Relaxed surfaces of SnAlF5 (P21/c)

Miller indices refer to the conventional cell with roughly a = 5.2 Å, b = 5.2 Å, c = 14.3 Å, beta = 104.1°. A slab's termination, or an adsorbate's site, needn't be the most stable one. Unless it was free, the lattice is the bulk crystal's, which may come from another functional.

A (001) slab (4 Al, 20 F and 4 Sn atoms), relaxed in r2SCAN:
28
Lattice="5.3332 0 0 0 5.4039 0 0 0 25.9876" pbc="T T F"
F 0.624 2.321 7.439
F 3.469 3.021 7.444
Sn 2.062 0.794 7.661
F 0.216 4.859 7.666
Al 4.853 3.4 8.429
F 4.488 1.887 9.488
F 3.829 4.422 9.53
F 1.603 1.019 9.72
F 0.866 3.455 9.75
Al 0.455 1.991 10.766
F 5.193 0.489 11.548
Sn 3.365 4.716 11.665
F 4.636 3.006 11.767
F 1.687 2.258 11.989
F 4.354 4.646 13.999
F 1.97 3.898 14.221
Sn 0.699 2.188 14.323
F 2.526 1.011 14.44
Al 3.122 4.913 15.221
F 3.532 3.449 16.238
F 4.27 0.481 16.268
F 1.163 2.482 16.458
F 1.821 5.017 16.499
Al 2.186 3.504 17.558
Sn 4.729 0.706 18.327
F 2.883 2.045 18.321
F 0.803 3.883 18.543
F 3.291 4.584 18.549
